Relaxed structures: P63/mmc AuSn(10-10) on I-42d AgAlSe2(110)

2 cells of AuSn(10-10) on 1 of AgAlSe2(110), with [1-213] along [1-11]; the film is strained by −2.5% and −2.6% in the plane and +3.2% along its normal. The learned potential PET-MAD placed the film on the substrate, for up to three pairs of terminations. DFT then relaxed up to 6 Å on each side of the interface, with the rest of the substrate held and the rest of the film rigid, and the same atoms of each slab alone.

The interface (9 Ag, 9 Al, 16 Au, 18 Se and 16 Sn atoms), relaxed in r2SCAN+rVV10:
68
Lattice="6.8866 0 0 -1.7005 6.6733 0 0 0 48" pbc="T T F"
Se 0.319 2.667 7.349
Se 2.602 5.794 8.021
Ag 6.604 0.434 8.459
Al 2.09 3.531 8.498
Ag -0.524 3.204 9.761
Se 3.682 2.456 9.887
Al 3.422 0.069 10.007
Se -0.511 5.883 10.231
Se 2.892 5.981 11.976
Ag 2.584 3.347 12.134
Al 5.172 6.665 12.137
Se 0.114 2.384 12.251
Se -0.722 5.717 14.084
Ag 3.443 0 14.238
Al -0.85 3.337 14.238
Se 3.761 2.624 14.392
Se 0.318 2.624 16.197
Ag 0 0 16.351
Al 2.593 3.337 16.351
Se 2.722 5.717 16.505
Se 3.572 2.381 18.31
Al 3.443 0 18.464
Ag -0.85 3.337 18.464
Se -0.533 5.961 18.618
Se 2.961 5.884 20.355
Al -1.676 6.662 20.606
Se 0.179 2.381 20.693
Ag 2.703 3.237 20.702
Ag 3.317 0.012 22.424
Al -0.805 3.335 22.642
Se -0.795 5.734 22.642
Se 3.856 2.555 22.969
Se 0.495 2.493 24.508
Se 2.883 5.781 24.582
Al 2.74 3.431 24.955
Ag -1.465 6.428 25.35
Sn 3.25 0.015 26.648
Sn -0.874 3.549 26.648
Au 3.493 2.649 27.163
Au 5.653 1.002 27.963
Au -0.746 5.976 27.97
Au 1.477 4.237 28.066
Sn 1.194 1.791 29.238
Sn 3.785 5.114 29.212
Sn 4.463 1.901 30.281
Sn 0.29 5.139 30.471
Au 2.701 6.058 31.646
Au -0.004 2.583 31.671
Au 2.201 0.977 31.787
Au 4.79 4.315 31.781
Sn 6.717 0.144 33.075
Sn 2.424 3.48 33.075
Sn 3.274 0.142 34.252
Sn 5.867 3.478 34.252
Au 5.647 0.976 35.599
Au 3.499 2.645 35.598
Au 1.353 4.312 35.599
Au -0.794 5.982 35.598
Sn 1.129 1.813 36.884
Sn 3.722 5.149 36.884
Sn 4.591 1.834 38.151
Sn 0.298 5.171 38.151
Au 2.23 0.996 39.392
Au 0.07 2.673 39.397
Au 4.823 4.333 39.392
Au 2.663 6.01 39.397
Sn 6.741 0.165 40.658
Sn 2.447 3.501 40.658

The strained slab of P63/mmc AuSn(10-10) alone (16 Au and 16 Sn atoms), relaxed in r2SCAN+rVV10:
32
Lattice="6.8866 0 0 -1.7005 6.6733 0 0 0 28" pbc="T T F"
Sn 3.382 0.19 7.014
Sn 5.975 3.525 7.013
Au 5.747 1.034 8.287
Au 3.589 2.713 8.264
Au 1.453 4.37 8.284
Au -0.705 6.048 8.264
Sn 1.223 1.866 9.517
Sn 3.816 5.204 9.517
Sn 4.587 1.769 10.785
Sn 0.293 5.106 10.785
Au 2.211 0.937 12.068
Au 0.071 2.598 12.079
Au 4.804 4.274 12.068
Au 2.664 5.934 12.079
Sn 6.731 0.101 13.404
Sn 2.438 3.438 13.404
Sn 3.288 0.1 14.581
Sn 5.881 3.436 14.581
Au 5.661 0.933 15.928
Au 3.513 2.603 15.927
Au 1.367 4.27 15.928
Au -0.78 5.939 15.927
Sn 1.143 1.77 17.213
Sn 3.736 5.107 17.213
Sn 4.605 1.792 18.48
Sn 0.312 5.129 18.48
Au 2.244 0.954 19.722
Au 0.084 2.631 19.726
Au 4.837 4.29 19.722
Au 2.677 5.967 19.726
Sn 6.755 0.122 20.987
Sn 2.461 3.459 20.987
